Relaxed surfaces of Mo3NiB3 (Cmcm)

Miller indices refer to the conventional cell with roughly a = 3.2 Å, b = 8.5 Å, c = 10.8 Å. A slab's termination, or an adsorbate's site, needn't be the most stable one. Unless it was free, the lattice is the bulk crystal's, which may come from another functional.

A (010) slab with Mo2Ni2 beyond the crystal's formula (B18Mo20Ni8), relaxed in r2SCAN:
46
Lattice="3.1771 0 0 0 10.7305 0 0 0 27.2052" pbc="T T F"
Ni 0 0.021 7.352
Ni 0 5.344 7.352
Mo 0 2.683 7.488
Mo 0 8.048 7.468
B 1.589 6.448 7.95
B 1.589 9.648 7.95
Mo 1.589 1.182 9.044
Mo 1.589 4.183 9.044
B 1.589 8.048 9.037
Mo 0 6.526 9.722
Mo 0 9.57 9.722
B 0 2.683 9.8
B 0 1.098 10.767
B 0 4.267 10.767
Mo 1.589 2.683 11.513
Ni 1.589 5.368 11.498
Mo 1.589 8.048 11.491
Ni 1.589 10.727 11.498
B 0 6.48 12.236
B 0 9.616 12.236
B 0 8.048 13.233
Mo 0 1.168 13.283
Mo 0 4.197 13.283
Mo 1.589 6.533 13.922
Mo 1.589 9.563 13.922
B 1.589 2.683 13.972
B 1.589 1.115 14.969
B 1.589 4.251 14.969
Ni 0 0.003 15.707
Mo 0 2.683 15.715
Ni 0 5.362 15.707
Mo 0 8.048 15.692
B 1.589 6.463 16.439
B 1.589 9.632 16.439
B 1.589 8.048 17.405
Mo 1.589 1.16 17.484
Mo 1.589 4.205 17.484
B 0 2.683 18.169
Mo 0 6.547 18.161
Mo 0 9.548 18.161
B 0 1.082 19.256
B 0 4.283 19.256
Mo 1.589 2.683 19.737
Mo 1.589 8.048 19.717
Ni 1.589 5.386 19.854
Ni 1.589 10.71 19.854

A (010) slab with B2Mo4Ni4 beyond the crystal's formula (B38Mo40Ni16), relaxed in r2SCAN:
94
Lattice="6.3542 0 0 0 10.7305 0 0 0 28.6716" pbc="T T F"
B 0.001 3.989 7.547
Ni 1.475 5.36 8.04
Ni 4.88 5.36 8.04
Ni 1.602 0.027 8.082
Ni 4.752 0.026 8.081
Mo 1.544 2.642 8.162
Mo 4.813 2.641 8.162
Mo 1.597 8.053 8.212
Mo 4.757 8.053 8.211
B 3.177 6.412 8.645
B 0 6.522 8.732
B 3.177 9.636 8.678
B 0 9.67 8.672
Mo 3.177 4.169 9.736
Mo 3.177 1.142 9.811
Mo 0 1.203 9.77
B 3.177 8.038 9.775
B 0 8.068 9.785
Mo 0 4.217 9.851
Mo 1.589 6.511 10.439
Mo 4.766 6.511 10.439
Mo 1.59 9.58 10.448
Mo 4.764 9.579 10.447
B 1.599 2.69 10.511
B 4.755 2.69 10.511
B 1.588 1.105 11.503
B 4.767 1.105 11.503
B 1.607 4.259 11.498
B 4.747 4.259 11.497
Ni 6.354 0.001 12.227
Mo 0.001 2.685 12.237
Mo 3.177 2.681 12.241
Ni 0 5.374 12.241
Ni 3.177 5.369 12.219
Mo 3.177 8.049 12.224
Mo -0.001 8.051 12.23
Ni 3.178 10.726 12.238
B 1.59 6.481 12.966
B 4.765 6.481 12.971
B 1.588 9.618 12.969
B 4.766 9.615 12.968
Mo 1.586 1.17 14.019
Mo 4.768 1.168 14.018
Mo 1.593 4.198 14.021
Mo 4.762 4.197 14.017
B 1.589 8.049 13.964
B 4.765 8.044 13.967
B 0 2.687 14.705
B 3.177 2.682 14.708
Mo 0.004 6.534 14.654
Mo 3.173 6.532 14.651
Mo 3.18 9.56 14.652
Mo 6.352 9.563 14.653
B -0.001 1.115 15.703
B 3.177 1.112 15.702
B 0.001 4.25 15.701
B 3.176 4.249 15.705
Ni 1.588 0.005 16.434
Ni 4.766 -0.001 16.444
Mo 1.588 2.682 16.447
Mo 4.766 2.679 16.441
Ni 4.766 5.356 16.43
Mo 1.589 8.05 16.431
Mo 4.765 8.045 16.435
Ni 1.589 5.361 16.453
B 0.019 6.471 17.175
B 3.158 6.471 17.173
B 3.178 9.625 17.169
B 6.353 9.626 17.169
Mo 0.001 1.151 18.224
Mo 3.175 1.151 18.223
Mo 0 4.22 18.233
Mo 3.177 4.22 18.233
B 0.01 8.04 18.16
B 3.167 8.04 18.161
Mo 4.766 6.513 18.82
B 1.589 2.692 18.896
B 4.765 2.662 18.887
Mo 1.588 6.561 18.935
Mo 4.765 9.527 18.901
Mo 1.589 9.588 18.86
B 4.765 4.208 19.94
B 1.589 1.095 19.994
B 4.765 1.06 20
B 1.588 4.319 20.026
Mo 0.009 2.678 20.46
Mo 3.168 2.677 20.46
Mo 3.222 8.089 20.51
Mo 6.307 8.089 20.509
Ni 3.291 5.37 20.632
Ni 6.24 5.37 20.632
Ni 0.013 10.704 20.59
Ni 3.164 10.704 20.59
B 4.765 6.742 21.125

A (010) slab with B3MoNi3 beyond the crystal's formula (B30Mo28Ni12), relaxed in r2SCAN:
70
Lattice="6.3542 0 0 0 10.7305 0 0 0 24.4666" pbc="T T F"
B 0 1.314 7.545
B 3.177 4.138 7.502
B 3.177 1.136 7.597
Ni 1.522 0.016 7.982
Ni 4.832 0.016 7.982
Ni 1.686 5.37 8.025
Ni 4.668 5.37 8.025
Mo 1.66 2.645 8.052
Mo 4.694 2.645 8.052
Mo 1.584 8.05 8.221
Mo 4.77 8.05 8.221
B 0 6.424 8.668
B 3.177 9.672 8.666
B 3.177 6.51 8.756
B 0 9.59 8.751
Mo 0 4.203 9.747
Mo 0 1.143 9.839
Mo 3.177 4.223 9.843
B 0 8.032 9.787
B 3.177 8.059 9.789
Mo 3.177 1.161 9.855
Mo 1.583 6.507 10.439
Mo 4.772 6.507 10.439
Mo 1.596 9.585 10.436
Mo 4.759 9.585 10.436
B 1.581 2.684 10.474
B 4.773 2.684 10.474
B 1.587 1.121 11.524
B 4.767 1.121 11.524
B 1.572 4.255 11.492
B 4.782 4.255 11.492
Ni 3.177 0.008 12.24
Mo 0 2.69 12.228
Mo 3.177 2.697 12.225
Ni 0 5.361 12.224
Ni 3.177 5.37 12.242
Mo 0 8.033 12.242
Mo 3.177 8.041 12.239
Ni 0 10.722 12.227
B 1.59 9.609 12.942
B 4.764 9.609 12.942
B 1.605 6.476 12.975
B 4.749 6.476 12.975
Mo 1.582 1.145 14.03
Mo 4.773 1.145 14.03
Mo 1.594 4.223 14.027
Mo 4.76 4.223 14.027
B 1.596 8.047 13.993
B 4.758 8.047 13.993
Mo 0 6.507 14.623
Mo 0 9.569 14.611
Mo 3.177 9.588 14.628
B 0 2.672 14.678
B 3.177 2.698 14.68
Mo 3.177 6.528 14.719
B 3.177 1.14 15.716
B 0 4.221 15.71
B 0 1.058 15.801
B 3.177 4.306 15.799
Mo 1.593 2.681 16.246
Mo 4.761 2.681 16.246
Ni 1.491 5.361 16.442
Ni 4.863 5.361 16.442
Mo 1.517 8.086 16.414
Mo 4.837 8.086 16.414
Ni 1.655 10.714 16.485
Ni 4.699 10.714 16.485
B 3.177 9.417 16.922
B 0 9.595 16.87
B 0 6.592 16.964

A (010) slab with BMoNi3 beyond the crystal's formula (B28Mo28Ni12), relaxed in r2SCAN:
68
Lattice="6.3542 0 0 0 10.7305 0 0 0 24.4666" pbc="T T F"
B 0 1.242 7.522
B 0 4.123 7.522
Ni 1.513 5.372 8.038
Ni 4.841 5.372 8.038
Ni 1.513 10.724 8.038
Ni 4.841 10.724 8.038
Mo 1.497 2.683 8.104
Mo 4.857 2.683 8.104
Mo 1.602 8.048 8.225
Mo 4.753 8.048 8.225
B 3.177 6.439 8.69
B 0 6.492 8.75
B 0 9.604 8.75
B 3.177 9.656 8.69
Mo 3.177 1.157 9.748
Mo 3.177 4.208 9.748
Mo 0 1.168 9.843
Mo 0 4.197 9.843
B 0 8.048 9.804
B 3.177 8.048 9.787
B 1.604 2.683 10.487
B 4.75 2.683 10.487
Mo 1.589 6.516 10.453
Mo 4.765 6.516 10.453
Mo 1.589 9.58 10.453
Mo 4.765 9.58 10.453
B 1.604 1.112 11.495
B 4.75 1.112 11.495
B 1.604 4.254 11.495
B 4.75 4.254 11.495
Ni 0 0.002 12.243
Mo 0 2.683 12.226
Mo 3.177 2.683 12.217
Ni 0 5.363 12.243
Ni 3.177 5.368 12.223
Mo 0 8.048 12.249
Mo 3.177 8.048 12.241
Ni 3.177 10.728 12.223
B 1.573 6.477 12.972
B 4.782 6.477 12.972
B 1.573 9.619 12.972
B 4.782 9.619 12.972
Mo 1.588 1.151 14.014
Mo 4.767 1.151 14.014
Mo 1.588 4.214 14.014
Mo 4.767 4.214 14.014
B 1.573 8.048 13.979
B 4.782 8.048 13.979
Mo 3.177 6.533 14.624
Mo 3.177 9.563 14.624
B 0 2.683 14.679
B 3.177 2.683 14.662
Mo 0 6.522 14.718
Mo 0 9.573 14.718
B 3.177 1.126 15.717
B 3.177 4.239 15.717
B 0 1.074 15.777
B 0 4.291 15.777
Mo 1.575 2.683 16.242
Mo 4.779 2.683 16.242
Ni 1.664 0.007 16.428
Ni 4.69 0.007 16.428
Ni 1.664 5.358 16.428
Ni 4.69 5.358 16.428
Mo 1.68 8.048 16.362
Mo 4.674 8.048 16.362
B 3.177 6.607 16.945
B 3.177 9.489 16.945

A (010) slab with Mo2Ni4 beyond the crystal's formula (B36Mo38Ni16), relaxed in r2SCAN:
90
Lattice="6.3542 0 0 0 10.7305 0 0 0 27.2052" pbc="T T F"
Ni -0.001 0.027 7.359
Ni 3.176 0.005 7.383
Ni -0.001 5.338 7.359
Ni 3.176 5.36 7.383
Mo 0.001 2.683 7.531
Mo 0.001 8.048 7.467
Mo 3.176 8.048 7.473
B 1.581 6.452 7.951
B 4.773 6.453 7.95
B 1.581 9.644 7.951
B 4.773 9.643 7.95
B 1.581 8.048 9.038
B 4.773 8.048 9.037
Mo 1.584 1.187 9.05
Mo 4.77 1.186 9.05
Mo 1.584 4.178 9.05
Mo 4.77 4.179 9.05
Mo 0 6.491 9.714
Mo 3.177 6.528 9.727
Mo 0 9.605 9.714
Mo 3.177 9.567 9.727
B 0 2.683 9.82
B 3.178 2.683 9.77
B 0 1.104 10.758
B 3.177 1.127 10.755
B 3.177 4.238 10.755
B 0 4.262 10.758
Ni 1.591 0.002 11.498
Ni 4.763 0.001 11.495
Mo 1.595 2.683 11.516
Mo 4.76 2.683 11.516
Ni 1.591 5.363 11.498
Ni 4.763 5.364 11.495
Mo 1.583 8.048 11.489
Mo 4.77 8.048 11.487
B 3.178 6.479 12.231
B 6.353 6.473 12.236
B 3.178 9.617 12.231
B 6.353 9.623 12.236
B 0 8.048 13.225
B 3.176 8.048 13.231
Mo 0 1.164 13.285
Mo 3.178 1.17 13.287
Mo 0 4.201 13.285
Mo 3.178 4.195 13.287
Mo 1.589 6.53 13.92
Mo 4.765 6.535 13.918
Mo 1.589 9.566 13.92
Mo 4.765 9.561 13.918
B 1.588 2.683 13.98
B 4.767 2.683 13.974
B 1.589 1.107 14.97
B 4.765 1.114 14.974
B 1.589 4.258 14.97
B 4.765 4.251 14.974
Mo 0.005 2.683 15.717
Mo 3.173 2.683 15.718
Ni 3.18 5.367 15.71
Ni 6.351 5.368 15.707
Mo 3.183 8.048 15.689
Mo 6.348 8.048 15.689
Ni 3.18 10.729 15.71
Ni 6.351 10.728 15.707
B 1.588 6.469 16.447
B 1.588 9.627 16.447
B 4.766 6.492 16.45
B 4.766 9.604 16.45
B 1.588 8.048 17.385
B 4.765 8.048 17.435
Mo 1.589 1.126 17.491
Mo 4.766 1.163 17.478
Mo 1.589 4.24 17.491
Mo 4.766 4.202 17.478
B 0.008 2.683 18.167
B 3.17 2.683 18.168
Mo 0.004 6.552 18.155
Mo 3.172 6.551 18.155
Mo 0.004 9.543 18.155
Mo 3.172 9.545 18.155
B 0.008 1.086 19.254
B 3.17 1.087 19.255
B 0.008 4.279 19.254
B 3.17 4.278 19.255
Mo 1.588 2.683 19.738
Mo 4.767 2.683 19.732
Mo 1.587 8.048 19.674
Ni 1.589 5.392 19.846
Ni 4.767 5.37 19.822
Ni 1.589 10.704 19.846
Ni 4.767 10.726 19.822

A (010) slab with B2Mo4 beyond the crystal's formula (B14Mo16Ni4), relaxed in r2SCAN:
34
Lattice="3.1771 0 0 0 10.7305 0 0 0 23.7218" pbc="T T F"
Mo 0 1.118 7.421
Mo 0 4.247 7.421
B 0 8.048 7.536
B 1.589 2.683 7.903
Mo 1.589 6.531 7.968
Mo 1.589 9.565 7.968
B 1.589 1.14 8.972
B 1.589 4.225 8.972
Mo 0 2.683 9.756
Ni 0 5.379 9.757
Mo 0 8.048 9.819
Ni 0 10.717 9.757
B 1.589 6.479 10.486
B 1.589 9.616 10.486
Mo 1.589 1.161 11.533
Mo 1.589 4.204 11.533
B 1.589 8.048 11.513
B 0 2.683 12.209
Mo 0 6.526 12.189
Mo 0 9.569 12.189
B 0 1.114 13.236
B 0 4.251 13.236
Mo 1.589 2.683 13.903
Ni 1.589 0.013 13.965
Ni 1.589 5.352 13.965
Mo 1.589 8.048 13.965
B 0 6.505 14.75
B 0 9.591 14.75
Mo 0 1.166 15.754
Mo 0 4.199 15.754
B 0 8.048 15.818
B 1.589 2.683 16.185
Mo 1.589 6.483 16.301
Mo 1.589 9.612 16.301

A (010) slab with B2Mo2Ni4 beyond the crystal's formula (B38Mo38Ni16), relaxed in r2SCAN:
92
Lattice="3.1771 0 0 0 21.461 0 0 0 28.6716" pbc="T T F"
B 0 14.78 7.58
Ni 1.589 16.064 7.997
Ni 1.589 0.009 8.117
Ni 1.589 5.355 8.128
Ni 1.589 10.759 8.08
Mo 1.589 13.422 8.111
Mo 1.589 8.056 8.206
Mo 1.589 18.781 8.197
B 0 6.47 8.685
B 0 9.645 8.671
B 0 17.219 8.696
B 0 20.378 8.679
Mo 0 1.152 9.809
Mo 0 4.22 9.812
B 0 8.03 9.773
Mo 0 11.876 9.799
Mo 0 14.941 9.845
B 0 18.804 9.762
Mo 1.589 9.571 10.441
Mo 1.589 17.254 10.426
Mo 1.589 20.351 10.448
B 1.589 2.684 10.474
Mo 1.589 6.469 10.454
B 1.589 13.418 10.493
B 1.589 1.136 11.462
B 1.589 4.23 11.468
B 1.589 11.836 11.501
B 1.589 14.983 11.522
Ni 0 0.006 12.233
Ni 0 5.359 12.242
Mo 0 8.045 12.226
Ni 0 10.727 12.229
Mo 0 13.408 12.241
Ni 0 16.113 12.23
Mo 0 18.791 12.222
Mo 0 2.681 12.253
B 1.589 6.47 12.971
B 1.589 9.615 12.966
B 1.589 17.218 12.964
B 1.589 20.36 12.966
Mo 1.589 1.167 14.02
Mo 1.589 4.192 14.025
B 1.589 8.042 13.965
Mo 1.589 11.901 14.024
Mo 1.589 14.931 14.017
B 1.589 18.784 13.954
Mo 0 9.56 14.648
Mo 0 17.269 14.646
B 0 2.677 14.717
Mo 0 6.53 14.655
B 0 13.419 14.707
Mo 0 20.294 14.651
B 0 1.1 15.705
B 0 4.243 15.708
B 0 11.846 15.706
B 0 14.991 15.701
Mo 1.589 2.67 16.45
Ni 1.589 5.348 16.441
Mo 1.589 8.053 16.431
Ni 1.589 10.734 16.443
Mo 1.589 13.416 16.446
Ni 1.589 16.101 16.43
Mo 1.589 18.78 16.419
Ni 1.589 21.455 16.439
B 0 6.478 17.149
B 0 9.625 17.17
B 0 17.231 17.204
B 0 20.325 17.21
Mo 0 1.11 18.223
Mo 0 4.207 18.245
B 0 8.043 18.178
Mo 0 11.89 18.23
Mo 0 14.992 18.217
B 0 18.777 18.197
Mo 1.589 6.52 18.827
B 1.589 2.657 18.909
Mo 1.589 9.585 18.872
B 1.589 13.431 18.899
Mo 1.589 17.241 18.859
Mo 1.589 20.309 18.862
B 1.589 1.083 19.993
B 1.589 4.242 19.976
B 1.589 11.816 20.001
B 1.589 14.99 19.987
Mo 0 2.68 20.475
Mo 0 13.405 20.466
Ni 0 16.106 20.543
Mo 0 8.039 20.56
Ni 0 10.702 20.592
Ni 0 21.452 20.555
Ni 0 5.397 20.675
B 1.589 6.681 21.092

A (010) slab with B4Mo2Ni2 beyond the crystal's formula (B16Mo14Ni6), relaxed in r2SCAN:
36
Lattice="3.1771 0 0 0 10.7305 0 0 0 24.4666" pbc="T T F"
B 0 1.161 7.549
B 0 4.204 7.549
Ni 1.589 0.032 7.959
Mo 1.589 2.683 8.002
Ni 1.589 5.334 7.959
Mo 1.589 8.048 8.207
B 0 6.464 8.716
B 0 9.631 8.716
Mo 0 1.165 9.846
Mo 0 4.2 9.846
B 0 8.048 9.771
Mo 1.589 6.504 10.418
Mo 1.589 9.591 10.418
B 1.589 2.683 10.483
B 1.589 1.12 11.524
B 1.589 4.245 11.524
Ni 0 0 12.233
Mo 0 2.683 12.242
Ni 0 5.365 12.233
Mo 0 8.048 12.224
B 1.589 6.485 12.942
B 1.589 9.611 12.942
Mo 1.589 1.139 14.049
Mo 1.589 4.226 14.049
B 1.589 8.048 13.984
Mo 0 6.53 14.62
Mo 0 9.565 14.62
B 0 2.683 14.696
B 0 1.099 15.75
B 0 4.266 15.75
Mo 1.589 2.683 16.259
Ni 1.589 5.397 16.508
Mo 1.589 8.048 16.465
Ni 1.589 10.699 16.508
B 0 6.526 16.917
B 0 9.57 16.917

A (010) slab with B2Mo4Ni2 beyond the crystal's formula (B32Mo34Ni12), relaxed in r2SCAN:
78
Lattice="3.1771 0 0 0 21.461 0 0 0 27.1949" pbc="T T F"
Ni 0 0.006 7.398
Ni 0 16.097 7.393
Mo 0 18.783 7.464
B 1.589 17.207 7.95
B 1.589 20.358 7.953
B 1.589 18.781 9.029
Mo 1.589 1.139 9.085
Mo 1.589 11.866 9.143
Mo 1.589 14.956 9.072
Mo 1.589 4.231 9.157
B 1.589 8.048 9.281
B 0 2.687 9.696
Mo 0 6.533 9.701
Mo 0 9.569 9.693
B 0 13.409 9.69
Mo 0 17.219 9.715
Mo 0 20.339 9.723
B 0 1.143 10.731
B 0 4.237 10.71
B 0 11.859 10.7
B 0 14.955 10.723
Ni 1.589 0.009 11.5
Mo 1.589 2.698 11.507
Ni 1.589 5.382 11.494
Ni 1.589 10.711 11.486
Mo 1.589 13.398 11.496
Ni 1.589 16.089 11.493
Mo 1.589 18.779 11.486
Mo 1.589 8.048 11.56
B 0 6.482 12.218
B 0 9.614 12.216
B 0 17.201 12.23
B 0 20.356 12.234
B 0 8.051 13.25
B 0 18.776 13.224
Mo 0 1.173 13.282
Mo 0 4.204 13.284
Mo 0 11.884 13.271
Mo 0 14.933 13.27
Mo 1.589 6.528 13.925
Mo 1.589 9.576 13.924
B 1.589 13.41 13.945
Mo 1.589 17.257 13.911
Mo 1.589 20.288 13.913
B 1.589 2.685 13.971
B 1.589 1.104 14.961
B 1.589 4.26 14.965
B 1.589 11.847 14.979
B 1.589 14.979 14.977
Mo 0 13.413 15.635
Mo 0 2.682 15.709
Ni 0 5.372 15.701
Mo 0 8.063 15.699
Ni 0 10.75 15.709
Ni 0 16.079 15.701
Mo 0 18.763 15.688
Ni 0 21.452 15.695
B 1.589 6.506 16.471
B 1.589 9.601 16.495
B 1.589 17.224 16.485
B 1.589 20.318 16.464
Mo 1.589 1.122 17.472
Mo 1.589 4.242 17.48
B 1.589 8.052 17.505
Mo 1.589 11.892 17.502
Mo 1.589 14.928 17.494
B 1.589 18.774 17.498
B 0 13.413 17.914
Mo 0 17.23 18.038
Mo 0 6.505 18.123
Mo 0 9.595 18.051
Mo 0 20.321 18.109
B 0 2.68 18.166
B 0 1.103 19.242
B 0 4.254 19.245
Mo 1.589 2.678 19.73
Ni 1.589 5.364 19.802
Ni 1.589 21.455 19.797

A (010) slab with B4Mo2Ni4 beyond the crystal's formula (B40Mo38Ni16), relaxed in r2SCAN:
94
Lattice="3.1771 0 0 0 21.461 0 0 0 28.6716" pbc="T T F"
B 0 11.886 7.556
B 0 14.936 7.554
Ni 1.589 10.758 7.971
Mo 1.589 13.412 7.995
Ni 1.589 16.066 7.967
Ni 1.589 0.008 8.119
Ni 1.589 5.357 8.124
Mo 1.589 8.039 8.203
Mo 1.589 18.786 8.199
B 0 6.448 8.684
B 0 9.601 8.72
B 0 17.224 8.714
B 0 20.379 8.679
Mo 0 1.155 9.811
Mo 0 4.213 9.815
B 0 8.019 9.769
Mo 0 11.88 9.849
Mo 0 14.944 9.847
B 0 18.807 9.766
Mo 1.589 9.583 10.426
Mo 1.589 17.243 10.42
Mo 1.589 20.349 10.45
B 1.589 2.683 10.476
Mo 1.589 6.477 10.455
B 1.589 13.413 10.47
B 1.589 1.134 11.462
B 1.589 4.23 11.465
B 1.589 11.847 11.519
B 1.589 14.981 11.516
Ni 0 0.006 12.233
Ni 0 5.357 12.237
Mo 0 8.033 12.229
Ni 0 10.717 12.23
Mo 0 13.416 12.24
Ni 0 16.113 12.226
Mo 0 18.793 12.223
Mo 0 2.68 12.255
B 1.589 6.465 12.973
B 1.589 9.61 12.969
B 1.589 17.216 12.964
B 1.589 20.36 12.967
Mo 1.589 1.168 14.021
Mo 1.589 4.192 14.027
B 1.589 8.041 13.962
Mo 1.589 11.901 14.024
Mo 1.589 14.931 14.017
B 1.589 18.784 13.953
Mo 0 9.56 14.648
Mo 0 17.269 14.645
B 0 2.677 14.718
Mo 0 6.53 14.654
B 0 13.42 14.709
Mo 0 20.293 14.651
B 0 1.101 15.705
B 0 4.245 15.707
B 0 11.851 15.702
B 0 14.996 15.699
Mo 1.589 2.668 16.449
Ni 1.589 5.348 16.446
Mo 1.589 8.045 16.432
Ni 1.589 10.744 16.442
Mo 1.589 13.427 16.442
Ni 1.589 16.104 16.434
Mo 1.589 18.781 16.417
Ni 1.589 21.455 16.439
B 0 6.48 17.156
B 0 9.614 17.153
B 0 17.231 17.207
B 0 20.326 17.21
Mo 0 1.112 18.222
B 0 8.048 18.201
Mo 0 11.878 18.246
Mo 0 14.984 18.217
B 0 18.778 18.196
Mo 0 4.218 18.251
Mo 1.589 6.517 18.824
Mo 1.589 9.581 18.822
B 1.589 2.654 18.905
B 1.589 13.442 18.903
Mo 1.589 17.248 18.857
Mo 1.589 20.306 18.861
B 1.589 1.082 19.993
B 1.589 4.237 19.958
B 1.589 11.86 19.952
B 1.589 15.013 19.988
Mo 0 2.675 20.472
Mo 0 13.422 20.469
Ni 0 16.104 20.547
Ni 0 21.453 20.552
Ni 0 5.395 20.704
Mo 0 8.049 20.676
Ni 0 10.703 20.7
B 1.589 6.525 21.118
B 1.589 9.575 21.115

A (010) slab with B2Mo8Ni2 beyond the crystal's formula (B32Mo38Ni12), relaxed in r2SCAN:
82
Lattice="3.1771 0 0 0 21.461 0 0 0 27.2052" pbc="T T F"
Ni 0 0.038 7.37
Ni 0 16.057 7.371
Mo 0 2.646 7.509
Mo 0 13.448 7.513
Mo 0 18.778 7.478
B 1.589 17.181 7.945
B 1.589 20.375 7.945
Mo 1.589 1.194 9.039
Mo 1.589 14.899 9.042
B 1.589 18.774 9.044
Mo 1.589 4.163 9.103
Mo 1.589 11.935 9.108
B 1.589 8.051 9.25
Mo 0 6.552 9.679
Mo 0 9.55 9.679
Mo 0 17.249 9.728
Mo 0 20.303 9.729
B 0 2.695 9.811
B 0 13.402 9.82
B 0 1.108 10.782
B 0 4.275 10.756
B 0 11.821 10.762
B 0 14.987 10.787
Ni 1.589 0.001 11.497
Mo 1.589 2.682 11.521
Ni 1.589 5.386 11.49
Mo 1.589 8.052 11.53
Ni 1.589 10.711 11.496
Mo 1.589 13.413 11.535
Ni 1.589 16.094 11.502
Mo 1.589 18.776 11.494
B 0 6.489 12.197
B 0 9.612 12.206
B 0 17.208 12.238
B 0 20.346 12.232
B 0 8.051 13.231
B 0 18.776 13.234
Mo 0 1.169 13.285
Mo 0 4.205 13.275
Mo 0 11.887 13.276
Mo 0 14.933 13.287
Mo 1.589 6.528 13.918
Mo 1.589 9.574 13.929
Mo 1.589 17.256 13.93
Mo 1.589 20.292 13.92
B 1.589 2.685 13.971
B 1.589 13.41 13.974
B 1.589 1.115 14.973
B 1.589 4.253 14.967
B 1.589 11.849 14.999
B 1.589 14.971 15.008
Ni 0 -0.001 15.708
Mo 0 2.685 15.712
Ni 0 5.367 15.703
Mo 0 8.048 15.67
Ni 0 10.75 15.71
Mo 0 13.408 15.676
Ni 0 16.075 15.715
Mo 0 18.779 15.684
B 1.589 6.474 16.419
B 1.589 9.64 16.443
B 1.589 17.186 16.449
B 1.589 20.353 16.423
B 1.589 8.059 17.385
B 1.589 18.766 17.394
Mo 1.589 1.158 17.476
Mo 1.589 4.212 17.477
Mo 1.589 11.911 17.526
Mo 1.589 14.909 17.527
B 0 13.41 17.955
Mo 0 9.526 18.097
Mo 0 17.298 18.103
B 0 2.687 18.161
Mo 0 6.562 18.164
Mo 0 20.267 18.167
B 0 1.086 19.261
B 0 4.28 19.26
Mo 1.589 2.683 19.727
Mo 1.589 8.013 19.692
Mo 1.589 18.815 19.696
Ni 1.589 5.404 19.834
Ni 1.589 21.423 19.835

A (010) slab with Ni2 beyond the crystal's formula (B18Mo18Ni8), relaxed in r2SCAN:
44
Lattice="3.1771 0 0 0 10.7305 0 0 0 27.1949" pbc="T T F"
Ni 0 0.002 7.397
Ni 0 5.363 7.397
Mo 0 8.048 7.466
B 1.589 6.471 7.952
B 1.589 9.624 7.952
B 1.589 8.048 9.029
Mo 1.589 1.148 9.074
Mo 1.589 4.217 9.074
B 0 2.683 9.731
Mo 0 6.486 9.715
Mo 0 9.61 9.715
B 0 1.134 10.722
B 0 4.231 10.722
Ni 1.589 0.001 11.495
Mo 1.589 2.683 11.515
Ni 1.589 5.364 11.495
Mo 1.589 8.048 11.485
B 0 6.471 12.233
B 0 9.625 12.233
B 0 8.048 13.22
Mo 0 1.169 13.281
Mo 0 4.196 13.281
Mo 1.589 6.534 13.914
Mo 1.589 9.562 13.914
B 1.589 2.683 13.975
B 1.589 1.106 14.962
B 1.589 4.259 14.962
Mo 0 2.683 15.71
Ni 0 5.366 15.699
Mo 0 8.048 15.68
Ni 0 10.729 15.699
B 1.589 6.499 16.473
B 1.589 9.597 16.473
Mo 1.589 1.121 17.479
Mo 1.589 4.244 17.479
B 1.589 8.048 17.464
Mo 0 6.514 18.121
Mo 0 9.582 18.121
B 0 2.683 18.166
B 0 1.106 19.243
B 0 4.259 19.243
Mo 1.589 2.683 19.728
Ni 1.589 5.367 19.798
Ni 1.589 10.729 19.798

A (010) slab with B2Mo8 beyond the crystal's formula (B38Mo44Ni12), relaxed in r2SCAN:
94
Lattice="6.3542 0 0 0 10.7305 0 0 0 27.9268" pbc="T T F"
Mo 3.177 1.067 7.429
Mo 3.177 4.299 7.429
Mo 0 1.069 7.454
Mo 0 4.296 7.454
B 0 8.048 7.452
B 1.6 2.683 7.912
B 4.754 2.683 7.912
Mo 1.516 6.492 8.017
Mo 4.838 6.492 8.017
Mo 1.516 9.604 8.017
Mo 4.838 9.604 8.017
B 1.599 1.143 8.995
B 4.755 1.143 8.995
B 1.599 4.222 8.995
B 4.755 4.222 8.995
Mo 3.177 2.683 9.749
Mo 3.177 8.048 9.651
Mo 0 2.683 9.751
Ni 0 5.375 9.782
Ni 3.177 5.374 9.766
Mo 0 8.048 9.806
Ni 0 10.721 9.782
Ni 3.177 10.722 9.766
B 1.598 6.48 10.473
B 4.756 6.48 10.473
B 1.598 9.616 10.473
B 4.756 9.616 10.473
B 1.61 8.048 11.472
B 4.744 8.048 11.472
Mo 1.59 1.177 11.55
Mo 4.764 1.177 11.55
Mo 1.59 4.189 11.55
Mo 4.764 4.189 11.55
B 0 2.683 12.235
B 3.177 2.683 12.233
Mo 0 6.526 12.177
Mo 3.177 6.527 12.164
Mo 0 9.569 12.177
Mo 3.177 9.569 12.164
B 0 1.113 13.221
B 3.177 1.115 13.223
B 3.177 4.25 13.223
B 0 4.252 13.221
Mo 1.588 8.048 13.949
Mo 4.766 8.048 13.949
Ni 1.591 0 13.963
Ni 4.764 0 13.963
Mo 1.588 2.683 13.978
Mo 4.766 2.683 13.978
Ni 1.591 5.365 13.963
Ni 4.764 5.365 13.963
B 0 6.478 14.706
B 3.177 6.481 14.704
B 0 9.617 14.706
B 3.177 9.615 14.704
Mo 0 1.161 15.75
Mo 0 4.204 15.75
B 0 8.048 15.692
B 3.177 8.048 15.693
Mo 3.177 1.162 15.762
Mo 3.177 4.204 15.762
Mo 1.59 6.542 16.377
Mo 4.764 6.542 16.377
Mo 1.59 9.554 16.377
Mo 4.764 9.554 16.377
B 1.61 2.683 16.455
B 4.744 2.683 16.455
B 1.598 1.114 17.453
B 4.756 1.114 17.453
B 1.598 4.251 17.453
B 4.756 4.251 17.453
Ni 0 0.009 18.144
Mo 0 2.683 18.12
Ni 0 5.356 18.144
Ni 3.177 0.009 18.16
Ni 3.177 5.356 18.16
Mo 0 8.048 18.176
Mo 3.177 8.048 18.178
Mo 3.177 2.683 18.276
B 1.599 6.508 18.932
B 4.755 6.508 18.932
B 1.599 9.588 18.932
B 4.755 9.588 18.932
Mo 1.516 1.127 19.91
Mo 4.838 1.127 19.91
Mo 1.516 4.239 19.91
Mo 4.838 4.239 19.91
B 1.6 8.048 20.015
B 4.754 8.048 20.015
B 0 2.683 20.475
Mo 0 6.434 20.472
Mo 3.177 6.432 20.498
Mo 0 9.662 20.472
Mo 3.177 9.664 20.498
